Relaxed surfaces of ScMo3N6 (P6322)

Miller indices refer to the conventional cell with roughly a = 5.0 Å, c = 10.6 Å. A slab's termination, or an adsorbate's site, needn't be the most stable one. Unless it was free, the lattice is the bulk crystal's, which may come from another functional.

A (11-25) slab (42 Mo, 84 N and 14 Sc atoms), relaxed in r2SCAN with the first 53 atoms held:
140
Lattice="8.6957 0 0 4.3479 16.563 0 0 0 26.3942" pbc="T T F"
N 2.84 3.04 10.914
N 8.729 3.007 10.942
Sc 5.797 5.289 10.953
N 2.84 7.537 10.993
N 5.822 7.494 11.03
N 8.729 7.571 10.964
Mo 2.932 1.004 11.077
Mo 5.764 1.004 11.077
Mo 8.696 0.961 11.115
N 4.315 11.045 11.152
N 7.221 10.968 11.218
N 10.203 11.012 11.181
Sc 11.594 12.619 11.772
N 7.221 14.27 12.326
Mo 4.348 7.715 12.43
N 4.315 14.194 12.392
N 10.203 14.227 12.364
N 1.475 1.182 12.514
Mo 7.279 7.672 12.467
Mo 10.112 7.672 12.467
N 4.381 1.105 12.58
N 7.188 1.138 12.552
Sc 1.449 3.387 12.591
N 7.188 5.635 12.631
N 4.381 5.668 12.602
N 1.475 5.592 12.668
Mo 5.764 15.665 12.715
Mo 11.627 15.665 12.715
N 5.856 9.11 12.819
N 8.663 9.143 12.79
Mo 8.696 15.622 12.753
N 2.873 9.066 12.856
Sc 7.246 10.717 13.41
N 5.856 12.325 14.002
N 8.663 12.292 14.03
N 11.569 12.368 13.964
Mo 2.932 5.769 14.105
Mo 5.764 5.769 14.105
Mo 8.696 5.813 14.068
Sc 5.797 1.485 14.229
N 8.729 3.766 14.24
N 4.381 15.766 14.218
N 7.188 15.799 14.19
N 10.17 15.843 14.152
N 2.84 3.733 14.269
N 5.822 3.69 14.306
N 4.315 7.241 14.428
Mo 4.348 13.719 14.391
Mo 7.279 13.763 14.353
Mo 10.112 13.763 14.353
N 7.221 7.164 14.494
N 10.203 7.207 14.457
Sc 2.899 8.815 15.048
N 7.177 5.29 6.247
N 1.824 4.888 6.391
N 7.18 13.816 6.549
Mo 8.783 5.408 7.338
Mo 5.774 13.093 7.45
N 10.114 14.464 7.395
N 4.607 3.644 7.548
Mo 5.854 5.064 7.488
Mo 8.651 13.234 7.541
N 4.397 14.445 7.474
N 8.945 7.061 7.577
N 5.775 11.106 7.609
N 8.811 11.387 7.576
N 11.66 11.578 7.619
Mo 2.974 4.904 7.727
N 4.466 6.308 7.716
Mo 11.591 13.457 7.859
Sc 5.737 9.009 7.979
Sc 11.666 16.489 8.655
N 7.166 4.823 8.863
N 5.939 1.43 8.958
N 8.699 1.496 9.023
N 1.5 4.943 8.978
N 2.896 1.47 9.059
Mo 7.261 11.411 9.11
Mo 4.351 11.445 9.193
Mo 10.147 11.367 9.161
Mo 4.306 2.644 9.252
N 4.353 9.398 9.336
N 7.183 9.377 9.347
N 10.167 9.386 9.337
N 5.852 12.894 9.402
N 8.613 12.979 9.448
Mo 1.477 2.913 9.466
Mo 7.35 2.909 9.548
Sc 10.083 7.271 9.505
N 11.553 12.978 9.669
Sc 7.215 14.465 10.337
N 11.575 16.153 10.64
N 5.712 3.15 10.692
N 5.839 16.097 10.702
N 8.668 16.087 10.725
Mo 2.912 9.589 10.834
Mo 8.696 9.647 10.821
Mo 5.776 9.592 10.866
Mo 4.364 3.842 15.649
Mo 7.321 3.898 15.622
N 7.297 10.378 15.622
Mo 1.358 3.872 15.741
N 10.229 10.439 15.743
N 1.442 1.78 15.754
N 4.435 1.835 15.758
N 11.567 13.979 15.837
Mo 5.834 11.944 15.925
Mo 11.572 11.967 15.902
N 5.809 13.906 15.873
N 8.712 13.946 15.871
Sc 5.678 16.053 15.864
N 7.147 1.908 16.017
Mo 8.733 11.901 16.044
N 5.845 5.261 16.156
N 8.614 5.358 16.154
N 4.357 10.627 16.216
N 2.901 5.16 16.262
Sc 7.085 6.857 16.497
Mo 2.88 1.685 16.97
N 2.851 8.512 17.168
Sc 10.146 14.516 17.216
Mo 8.596 1.831 17.428
N 2.844 0.075 17.49
Mo 5.804 1.727 17.509
Mo 7.326 10.015 17.523
N 10.263 12.224 17.467
N 0.064 0.125 17.6
N 6.976 11.808 17.635
Mo 4.288 9.423 17.729
Mo 10.334 10.209 17.745
N 5.697 0.028 17.838
N 4.297 3.146 17.817
N 1.46 3.201 17.783
N 6.079 8.565 17.771
Sc 2.894 4.521 18.193
N 8.867 9.487 18.52
N 7.211 2.381 18.569
N 3.319 10.388 18.893
N 2.266 6.34 19.795
N 1.89 7.151 20.423

A (11-25) slab (42 Mo, 84 N and 14 Sc atoms), relaxed in r2SCAN with the first 59 atoms held:
140
Lattice="8.6957 0 0 4.3479 16.563 0 0 0 27.8494" pbc="T T F"
N 2.873 8.564 12.022
Mo 8.696 2.008 12.125
N 5.856 8.52 12.059
N 8.663 8.487 12.088
Mo 2.932 1.965 12.163
Mo 5.764 1.965 12.163
N 7.188 11.995 12.247
N 10.17 12.038 12.21
N 4.381 11.961 12.276
Sc 10.145 14.243 12.287
N 4.381 16.525 12.298
N 7.188 16.492 12.326
Mo 4.348 9.915 12.448
Mo 7.279 9.958 12.411
Mo 10.112 9.958 12.411
N 10.17 16.448 12.364
N 1.508 3.403 12.514
N 4.315 3.436 12.486
N 7.221 3.359 12.552
Sc 2.899 5.011 13.106
N 4.315 6.585 13.726
N 10.203 6.618 13.697
N 7.221 6.662 13.66
Mo 1.416 0.063 13.801
Mo 4.348 0.106 13.763
Mo 7.279 0.063 13.801
N 5.822 10.136 13.848
N 2.84 10.092 13.885
N 8.729 10.059 13.914
Sc 5.797 12.341 13.925
N 8.729 14.623 13.936
Mo 2.932 8.056 14.049
Mo 5.764 8.056 14.049
N 5.822 14.546 14.002
N 11.536 14.589 13.964
N 8.663 1.534 14.124
Mo 8.696 8.013 14.086
N 2.873 1.457 14.19
N 5.856 1.501 14.152
Sc 7.246 3.108 14.744
N 5.856 4.716 15.335
N 2.873 4.759 15.298
N 8.663 4.683 15.364
Mo 7.279 14.724 15.439
Mo 10.112 14.724 15.439
Mo 4.348 14.767 15.401
N 7.188 8.19 15.523
N 10.17 8.234 15.486
N 4.381 8.157 15.552
Sc 10.145 10.439 15.563
N 10.17 12.644 15.64
N 4.381 12.72 15.574
N 7.188 12.687 15.602
Mo 4.348 6.111 15.724
Mo 7.279 6.154 15.687
Mo 10.112 6.154 15.687
N 11.569 16.118 15.828
N 5.856 16.162 15.79
N 8.663 16.195 15.762
N 1.539 5.347 7.573
N 8.555 14.537 7.877
N 7.207 6.326 7.953
N 11.637 14.657 8.064
Sc 7.178 10.894 8.433
Mo 8.803 5.529 8.639
N 4.297 6.872 8.586
N 11.58 12.192 8.731
Mo 5.743 5.72 8.844
N 8.727 12.098 8.759
N 5.891 12.407 8.852
N 5.76 3.699 8.998
Mo 2.727 5.93 9.023
Mo 10.253 13.561 8.967
N 8.556 3.686 9.052
Mo 4.205 13.792 9.077
Mo 7.48 13.87 9.074
Sc 5.817 1.645 9.225
N 2.906 3.689 9.202
N 10.179 7.145 9.422
N 5.81 14.883 9.353
Sc 2.835 8.825 10.018
N 7.236 10.406 10.346
N 4.349 10.331 10.383
N 10.189 10.348 10.385
Mo 1.414 3.838 10.508
Mo 4.301 3.896 10.496
N 8.762 13.85 10.5
N 11.58 13.903 10.544
N 4.379 1.781 10.624
N 7.207 1.809 10.64
Mo 7.255 3.92 10.6
N 1.466 1.782 10.694
N 5.91 5.508 10.689
Mo 11.629 11.833 10.748
N 8.625 5.356 10.759
Mo 5.726 11.741 10.838
Mo 8.774 11.771 10.792
Sc 5.787 16.311 10.826
N 2.897 5.293 10.961
Sc 7.332 6.926 11.647
Sc 2.868 1.196 16.197
Sc 5.805 8.604 16.936
N 4.263 2.697 17.031
N 7.295 2.933 17.017
Mo 5.782 12.823 17.04
N 5.839 6.441 17.138
Mo 11.596 12.788 17.068
N 1.482 2.666 17.232
N 2.882 6.336 17.199
N 8.739 6.334 17.213
N 11.471 10.812 17.207
N 8.801 10.868 17.211
Mo 8.757 12.879 17.158
Mo 2.942 4.232 17.258
Mo 8.72 4.229 17.336
Mo 5.814 4.393 17.416
N 4.32 14.271 17.447
N 7.111 14.056 17.504
N 10.172 14.292 17.495
N 5.788 10.833 17.695
Sc 11.483 15.84 17.836
N 6.063 1.05 18.543
Sc 10.177 6.615 18.6
N 4.388 4.316 18.679
Mo 10.166 10.839 18.711
N 7.386 4.548 18.782
Mo 4.616 2.15 18.874
N 1.58 4.54 18.881
Mo 1.576 2.571 19.147
Mo 4.249 10.914 19.098
Mo 7.385 10.931 19.093
N 11.656 12.3 19.136
N 8.695 12.271 19.2
Mo 7.188 2.668 19.271
N 2.977 9.64 19.44
N 8.552 9.608 19.395
N 3.013 1.507 19.577
N 8.797 1.965 19.996
N 5.784 10.982 20.196
N 5.791 2.853 20.336

A (11-22) slab (30 Mo, 60 N and 10 Sc atoms), relaxed in r2SCAN with the first 38 atoms held:
100
Lattice="8.6957 0 0 0 11.9167 0 0 0 26.7774" pbc="T T F"
N 5.856 9.486 11.236
N 8.663 9.504 11.196
N 2.873 9.462 11.288
Mo 1.416 8.031 11.509
Mo 7.279 8.031 11.509
Mo 4.348 8.055 11.457
N 0.033 3.153 12.043
N 2.84 3.171 12.003
N 5.822 3.195 11.951
N 1.475 6.219 12.55
N 7.188 6.243 12.498
N 4.381 6.262 12.458
Mo 0 1.36 13.044
Mo 2.932 1.384 12.992
Mo 5.764 1.384 12.992
N 7.221 11.869 13.213
N 1.508 11.845 13.265
N 4.315 11.827 13.304
Sc 1.449 4.178 13.389
Sc 2.899 10.137 13.389
N 1.508 8.428 13.513
N 4.315 8.447 13.473
N 7.221 8.404 13.565
Mo 0 6.997 13.734
Mo 2.932 6.973 13.785
Mo 5.764 6.973 13.785
N 1.475 2.138 14.228
N 4.381 2.095 14.32
N 7.188 2.114 14.28
N 0.033 5.204 14.735
N 2.84 5.186 14.774
N 5.822 5.162 14.826
Mo 1.416 0.326 15.269
Mo 4.348 0.302 15.32
Mo 7.279 0.326 15.269
N 2.873 10.812 15.489
N 5.856 10.788 15.541
N 8.663 10.769 15.581
N 7.253 3.893 7.224
N 2.643 4.875 7.402
N 1.426 8.217 8.114
N 7.235 9.478 8.302
Mo 5.911 3.245 8.438
N 4.29 1.998 8.542
Mo 8.536 3.318 8.466
N 4.314 9.934 8.515
N 1.452 2.047 8.589
Mo 2.867 3.69 8.618
Sc 2.785 0.51 8.843
N 7.243 1.886 8.792
Sc 1.542 6.324 9.027
Mo 0.13 9.063 9.144
N 1.513 10.574 9.165
Mo 5.774 9.08 9.323
Mo 2.784 9.262 9.294
N 1.355 4.224 9.714
N 4.482 4.175 9.683
N 7.207 4.182 9.731
N 5.792 7.302 10.133
N 2.9 7.313 10.193
N 8.687 7.293 10.164
Mo 4.426 2.334 10.739
N 2.89 1.023 10.832
Mo 1.368 2.372 10.769
Mo 7.27 2.412 10.761
N 5.821 0.914 10.975
N 8.691 0.912 11.014
Sc 5.796 5.202 11.157
Sc 7.291 11.221 11.322
Sc 7.291 9.053 15.456
Sc 5.796 3.155 15.621
N 5.821 7.443 15.803
N 8.691 7.445 15.764
N 2.89 7.334 15.946
Mo 7.27 5.945 16.017
Mo 1.368 5.985 16.008
Mo 4.426 6.023 16.038
N 2.9 1.044 16.585
N 5.792 1.055 16.644
N 8.687 1.064 16.614
N 7.207 4.175 17.046
N 1.355 4.133 17.063
N 4.482 4.182 17.094
Mo 2.784 11.011 17.484
Mo 5.774 11.193 17.455
N 1.513 9.7 17.612
Mo 0.13 11.21 17.634
Sc 1.542 2.033 17.75
Sc 2.785 7.847 17.934
N 7.243 6.471 17.985
Mo 2.867 4.667 18.159
N 1.452 6.31 18.188
N 4.29 6.359 18.235
Mo 8.536 5.039 18.311
Mo 5.911 5.112 18.339
N 4.314 10.339 18.262
N 7.235 10.796 18.475
N 1.426 0.14 18.664
N 2.643 3.482 19.375
N 7.253 4.464 19.553

A (10-13) slab (24 Mo, 48 N and 8 Sc atoms), relaxed in r2SCAN with the first 34 atoms held:
80
Lattice="5.0205 0 0 2.5102 16.9392 0 0 0 25.5709" pbc="T T F"
N 1.678 7.387 10.67
Mo 5.838 9.252 10.689
N 1.722 11.137 10.692
Sc 2.51 13.183 10.942
N 0.832 2.129 11.138
Mo 1.635 0.199 11.173
N 3.342 15.209 11.207
Sc 5.02 4.155 11.404
N 4.232 6.201 11.653
Mo 3.328 8.086 11.656
N 4.188 9.951 11.675
N 3.299 0.943 12.121
N 5.91 14.158 12.078
Mo 6.713 16.048 12.076
N 1.621 8.899 12.547
N 1.621 5.091 12.573
Mo 5.895 6.995 12.56
N 3.299 13.048 12.998
Mo 4.203 14.881 13.043
N 3.4 16.772 13.041
N 4.188 4.039 13.444
Mo 3.328 5.905 13.463
N 4.232 7.789 13.466
Sc 5.02 9.835 13.716
Mo 6.656 13.791 13.947
N 5.853 15.72 13.912
N 5.853 11.861 13.981
Sc 2.51 0.807 14.178
N 1.722 2.853 14.427
Mo 0.818 4.738 14.43
N 1.678 6.603 14.449
N 3.4 10.81 14.852
Mo 4.203 12.7 14.85
N 3.299 14.534 14.895
N 4.767 11.529 7.169
N 0.78 2.882 7.377
N 1.096 6.546 7.454
N 3.301 4.782 7.716
Mo 1.465 4.874 7.698
N 4.259 14.556 7.658
Mo 3.694 12.946 7.936
N 3.256 1.508 8.29
Mo 4.208 3.222 8.261
Sc 4.911 16.445 8.403
N 1.906 12.84 8.462
Mo 5.85 11.302 8.641
Sc 2.462 7.588 8.774
N 1.796 9.573 8.783
N 0.834 0.487 9.274
Mo 1.671 2.392 9.345
N 0.821 4.337 9.4
N 4.148 8.479 9.736
N 4.289 12.2 9.65
Mo 3.364 10.358 9.956
N 3.384 3.173 10.141
N 5.826 16.332 10.204
Mo 4.184 1.26 10.251
N 4.26 1.774 15.302
Mo 3.409 3.65 15.305
N 4.141 5.554 15.385
Mo 1.77 11.494 15.622
N 5.884 13.395 15.856
N 5.682 9.86 15.972
Mo 0.854 2.6 16.2
N 1.877 0.793 16.324
N 1.731 4.429 16.298
Sc 2.434 6.374 16.349
N 3.238 12.434 16.784
Sc 2.45 14.456 16.768
Mo 4.207 10.753 17.049
N 3.12 9.242 17.249
N 4.353 3.168 17.303
Mo 3.458 1.474 17.37
N 6.974 16.773 17.517
N 6.061 7.395 17.706
Mo 1.355 9.077 17.667
N 4.182 15.215 17.958
Mo 3.742 16.865 17.983
N 5.258 10.477 18.502
N 2.389 1.262 18.846

A (10-12) slab (24 Mo, 48 N and 8 Sc atoms), relaxed in r2SCAN:
80
Lattice="5.0205 0 0 0 13.8714 0 0 0 28.0293" pbc="T T F"
N 0.273 10.884 7.167
N 1.055 0.15 7.39
N 1.703 6.742 7.435
Mo 1.409 12.384 7.754
Mo 0.957 5.339 8.038
N 1.763 3.398 8.173
N 4.115 5.641 8.249
N 3.18 12.347 8.185
Sc 2.444 1.446 8.459
Mo 4.256 10.882 8.65
Mo 3.322 4.286 9.206
N 3.344 9.282 9.206
N 4.151 2.454 9.256
Sc 2.547 7.346 9.492
N 0.708 11.883 9.562
N 1.623 5.314 9.819
Mo 0.811 3.334 10.166
N 1.667 1.466 10.347
Mo 1.839 10.431 10.311
N 0.984 8.472 10.356
N 3.442 11.129 10.883
N 4.148 4.255 10.95
Mo 4.308 9.263 11.194
Mo 3.332 2.337 11.253
N 3.444 7.473 11.436
N 4.171 0.474 11.551
Sc 4.953 12.389 11.899
N 1.619 3.314 11.959
N 0.928 10.323 11.972
Mo 0.813 1.453 12.29
Mo 1.771 8.369 12.306
N 0.959 6.508 12.727
N 1.579 13.473 12.698
Sc 0.063 4.468 13.016
N 3.435 9.317 13.043
N 4.192 2.404 13.076
Mo 3.275 0.575 13.422
Mo 4.335 7.498 13.425
N 3.507 5.665 13.837
N 4.135 12.619 13.803
N 1.625 1.496 14.226
N 0.996 8.45 14.192
Mo 1.824 6.617 14.604
Mo 0.765 13.54 14.608
N 0.925 4.798 14.987
Sc 2.573 9.647 15.014
N 1.682 11.711 14.953
N 4.089 0.642 15.332
N 3.469 7.607 15.303
Mo 4.281 5.746 15.723
Mo 3.324 12.662 15.74
Sc 2.443 1.726 16.13
N 3.438 3.792 16.057
N 4.13 10.801 16.071
N 1.661 13.641 16.478
N 0.934 6.642 16.593
Mo 1.798 4.852 16.836
Mo 0.822 11.778 16.777
N 0.932 2.986 17.146
N 1.637 9.86 17.079
Mo 4.349 3.684 17.718
N 3.494 5.643 17.673
N 4.177 12.649 17.682
Mo 3.321 10.781 17.863
N 4.133 8.801 18.21
N 3.219 2.232 18.468
Sc 0.037 6.769 18.537
N 0.833 4.833 18.823
Mo 0.812 9.829 18.823
N 1.64 11.661 18.774
Mo 1.746 3.233 19.38
Sc 4.954 12.669 19.57
N 0.67 1.768 19.844
N 1.605 8.474 19.781
N 4.273 10.717 19.856
Mo 3.468 8.776 19.992
Mo 3.919 1.731 20.275
N 3.565 0.094 20.639
N 4.213 7.373 20.595
N 2.783 3.231 20.862

A (11-24) slab (36 Mo, 72 N and 12 Sc atoms), relaxed in r2SCAN:
120
Lattice="8.6957 0 0 0 14.752 0 0 0 25.377" pbc="T T F"
N 7.412 14.022 6.567
N 4.455 14.082 6.703
Mo 5.928 13.127 7.169
N 1.637 0.251 7.441
N 7.171 4.552 7.512
N 5.883 11.27 7.668
Mo 0.191 13.738 7.66
N 0.106 11.8 7.827
Mo 2.977 13.736 7.805
N 2.952 11.773 7.862
N 5.643 6.912 8.048
Sc 2.701 2.348 8.123
N 0.002 6.883 8.279
N 4.192 3.806 8.38
N 2.809 6.896 8.368
Sc 5.855 9.072 8.365
N 1.375 3.797 8.481
Mo 5.742 5.248 8.51
Mo 8.536 5.197 8.608
Mo 2.848 5.368 9.1
Mo 7.344 11.811 9.241
N 5.912 13.297 9.16
Mo 4.416 11.808 9.252
Mo 1.516 11.949 9.353
N 8.595 13.552 9.501
N 4.425 9.818 9.628
N 1.476 9.888 9.647
N 7.271 9.83 9.653
N 3.09 13.467 9.655
Sc 1.303 7.756 9.82
N 7.109 5.243 10.017
N 2.85 2.03 10.149
Sc 7.106 0.204 10.232
N 4.445 5.333 10.298
N 1.411 5.433 10.31
N 8.569 1.897 10.397
N 5.852 1.993 10.37
Mo 1.322 3.362 10.572
Mo 4.344 3.353 10.594
Mo 7.28 3.406 10.791
Mo 0.038 10.239 11.088
Mo 2.944 10.187 11.066
Mo 5.829 10.208 11.129
N 1.539 11.68 11.308
N 4.39 11.656 11.267
N 7.281 11.66 11.309
N 0 8.208 11.476
N 2.823 8.204 11.469
N 5.853 8.163 11.528
Sc 5.835 6.013 11.774
Sc 2.992 13.261 11.883
N 2.849 3.645 11.952
N 5.808 3.771 12.032
N 8.68 3.66 12.128
N 1.519 0.175 12.213
N 4.359 0.185 12.225
N 7.217 0.206 12.239
Mo 2.919 1.629 12.382
Mo 0.029 1.607 12.474
Mo 5.753 1.69 12.488
Mo 1.406 8.478 12.889
Mo 4.377 8.561 12.903
Mo 7.267 8.539 12.995
N 2.869 9.962 13.138
N 4.332 6.508 13.249
N 0.011 9.983 13.152
N 5.867 9.993 13.164
N 1.46 6.397 13.345
N 7.197 6.523 13.425
Sc 7.34 11.659 13.494
Sc 1.487 4.155 13.603
N 1.505 2.005 13.849
N 4.347 1.96 13.901
N 7.171 1.964 13.908
N 5.887 13.24 14.069
N 0.042 13.264 14.11
N 2.933 13.26 14.068
Mo 1.481 14.712 14.248
Mo 4.386 14.681 14.289
Mo 7.292 14.733 14.311
Mo 2.932 6.762 14.586
Mo 5.67 6.806 14.805
Mo 8.692 6.815 14.783
N 1.504 8.175 15.007
N 4.221 8.271 14.98
N 5.759 4.735 15.067
N 0.097 4.835 15.079
Sc 2.758 9.964 15.145
N 7.198 8.138 15.228
N 2.762 4.925 15.36
Sc 5.651 2.412 15.557
N 0.077 0.35 15.749
N 2.923 0.338 15.724
N 5.824 0.28 15.73
N 7.437 11.453 15.722
N 4.247 11.368 15.876
Mo 5.864 12.971 16.024
Mo 0.068 13.112 16.125
Mo 2.996 13.109 16.136
N 1.564 11.623 16.217
Mo 7.196 4.8 16.277
Mo 4.188 4.971 16.769
Mo 1.394 4.92 16.867
N 5.723 6.371 16.896
Sc 1.507 1.096 17.012
N 7.157 3.272 17.009
N 8.54 6.362 16.997
N 4.349 3.284 17.098
N 1.295 3.256 17.328
Sc 7.049 7.82 17.254
N 7.3 13.147 17.515
Mo 7.324 11.184 17.572
N 4.454 13.12 17.55
Mo 4.539 11.182 17.717
N 1.535 13.65 17.709
N 2.823 5.616 17.865
N 5.985 9.917 17.936
Mo 1.58 11.793 18.208
N 0.107 10.838 18.674
N 3.064 10.898 18.81

A (11-23) slab (60 Mo, 120 N and 20 Sc atoms), relaxed in r2SCAN with the first 74 atoms held:
200
Lattice="13.8714 0 0 -5.4512 16.515 0 0 0 25.2808" pbc="T T F"
Sc -0.044 7.616 11.095
Sc -2.77 15.874 11.095
N -0.323 1.481 11.616
N -2.083 6.917 11.569
N -3.049 9.739 11.616
N -4.808 15.174 11.569
N -1.227 4.139 11.652
N -3.952 12.396 11.652
Mo 4.807 1.587 11.922
N 4.832 6.208 11.916
Mo 2.081 9.844 11.922
N 2.107 14.466 11.916
N 6.654 0.609 11.952
N 5.688 3.43 11.999
Mo 3.857 4.36 11.969
Mo 2.969 7.05 11.969
N 3.928 8.866 11.952
N 2.963 11.688 11.999
Mo 1.131 12.618 11.969
Mo 0.244 15.308 11.969
Sc 5.983 8.08 12.125
Sc 3.257 16.337 12.125
Mo 11.743 0.789 12.281
N 9.891 1.677 12.298
Mo 10.793 3.562 12.328
N 8.987 4.519 12.251
Mo 9.905 6.356 12.281
N 8.021 7.261 12.334
Mo 9.017 9.046 12.281
N 7.165 9.934 12.298
Mo 8.067 11.82 12.328
N 6.261 12.777 12.251
Mo 7.179 14.614 12.281
N 5.296 15.519 12.334
N 2.976 0.947 12.598
N 1.106 6.531 12.634
N 0.25 9.205 12.598
N -1.619 14.789 12.634
N 2.01 3.689 12.681
N -0.716 11.947 12.681
Sc -0.044 3.038 13.155
Sc -2.77 11.295 13.155
N 11.789 2.338 13.629
N 9.063 10.596 13.629
N 10.823 5.16 13.676
N 9.919 7.818 13.712
N 8.097 13.417 13.676
N 7.193 16.075 13.712
N 4.832 1.63 13.976
Mo 2.969 2.471 14.029
N 3.928 4.288 14.012
Mo 2.081 5.266 13.982
Mo 1.131 8.039 14.029
N 2.107 9.887 13.976
Mo 0.244 10.729 14.029
N 1.203 12.545 14.012
Mo -0.644 13.523 13.982
Mo -1.594 16.297 14.029
N 2.963 7.109 14.059
N 0.237 15.367 14.059
Sc 5.983 3.501 14.185
Sc 3.257 11.758 14.185
Mo 9.905 1.778 14.341
Mo 9.017 4.468 14.341
N 6.261 8.198 14.311
Mo 7.179 10.035 14.341
Mo 6.291 12.725 14.341
N 3.536 16.456 14.311
N 8.021 2.682 14.394
N 7.165 5.356 14.358
Mo 8.067 7.241 14.388
N 5.296 10.94 14.394
N 4.44 13.613 14.358
Mo 5.342 15.499 14.388
N 7.306 3.994 6.804
N 4.48 12.233 6.763
N -3.938 13.882 6.847
N -1.053 5.749 6.893
N 1.906 0.52 7.148
N 1.21 3.484 7.386
N -1.54 11.637 7.403
N 6.235 9.732 7.482
N 9.089 1.496 7.59
N 7.201 6.924 7.624
N 4.434 15.161 7.622
Mo 3.583 13.394 7.843
Mo 7.456 2.51 7.932
Mo 6.374 5.154 7.864
Mo 4.647 10.751 7.897
Mo -4.2 15.529 7.863
Mo -0.327 4.307 8.02
Mo -3.167 12.603 7.965
N 12.587 2.591 8.079
Mo -1.439 7.028 8.127
Mo 5.846 8.049 8.135
N 10.715 8.071 8.084
N 9.799 10.82 8.104
Mo 3.121 16.304 8.129
N 7.897 16.368 8.099
Sc 11.439 0.793 8.17
Mo 0.634 1.69 8.197
Sc 8.793 8.892 8.151
N 5.82 1.767 8.343
N 4.11 7.353 8.316
Mo -2.137 10.041 8.299
N 1.384 15.606 8.316
N 3.018 10.016 8.361
N 4.607 4.565 8.455
N 1.829 12.816 8.459
Sc 2.612 3.911 9.243
N -3.367 14.216 9.232
N -1.079 8.769 9.339
Sc -0.154 12.175 9.267
N -0.471 5.917 9.379
N 1.447 0.435 9.584
N 0.607 3.201 9.664
N -2.189 11.503 9.686
N 7.586 2.59 9.848
N 6.621 5.204 9.815
N 4.837 10.847 9.807
N 3.878 13.445 9.793
Mo 6.468 0.593 9.911
Mo 5.638 3.377 9.858
Mo 4.729 6.134 9.918
Mo 3.745 8.857 9.916
Mo 2.884 11.629 9.856
Mo 1.986 14.388 9.916
N 5.774 8.065 10.012
N 3.04 16.293 10.016
N 8.951 9.018 10.15
N 11.651 0.822 10.16
Mo 12.628 2.671 10.233
N 10.716 3.634 10.226
N 9.835 6.291 10.216
Mo 10.804 8.124 10.247
Mo 9.869 10.896 10.22
N 7.99 11.877 10.233
N 7.183 14.495 10.196
Mo 8.057 16.423 10.244
Sc 8.631 4.449 10.306
Mo 11.659 5.363 10.289
Sc 5.925 12.69 10.289
Mo 9.017 13.597 10.354
N 2.905 5.521 10.534
N 0.162 13.786 10.545
N -0.738 16.505 10.549
N 3.804 2.828 10.57
N 1.984 8.245 10.557
N 1.053 11.088 10.578
N -0.715 7.186 14.558
N 0.155 4.423 14.733
N -2.399 12.89 14.675
N 1.171 1.913 14.778
N -3.466 15.565 14.882
Sc 8.293 15.005 14.99
N -1.383 10.415 15.091
Sc 11.019 6.795 15.228
N 9.086 6.007 15.731
N 8.121 8.801 15.724
N 6.357 14.341 15.674
N 9.962 3.242 15.831
Sc 12.139 3.527 15.766
N 7.312 11.491 15.761
N 10.749 0.546 15.867
Mo -0.078 6.114 15.862
Sc 0.566 15.489 16.047
N 1.96 5.365 16.114
Sc 3.129 7.229 16.115
N -0.418 13.601 16.105
Mo -2.373 14.404 16.053
Mo 2.273 0.67 16.167
Mo 1.302 3.46 16.184
N 1.052 7.982 16.186
N -1.406 16.208 16.184
Mo 3.524 16.426 16.221
N 2.973 2.376 16.289
Mo 8.136 2.647 16.347
N 5.333 6.433 16.299
N 3.436 11.913 16.278
Mo 5.985 8.131 16.356
Mo -0.637 9.142 16.414
Mo -1.408 11.947 16.41
Mo 4.266 13.47 16.356
N -1.615 5.443 16.517
N 4.419 9.007 16.478
Mo 7.27 5.66 16.606
Mo 5.485 10.976 16.68
N 7.518 0.936 16.802
N -2.055 8.251 16.792
N 2.976 14.772 16.859
Sc 8.345 10.273 17.017
N -0.068 2.967 17.132
N -5.127 16.211 17.138
N 7.146 3.874 17.23
N -2.825 12.93 17.192
N -0.582 10.693 17.52
N 5.534 12.566 17.54
N 7.343 6.954 17.736
N 6.517 9.865 17.734
N -4.23 16.075 17.836
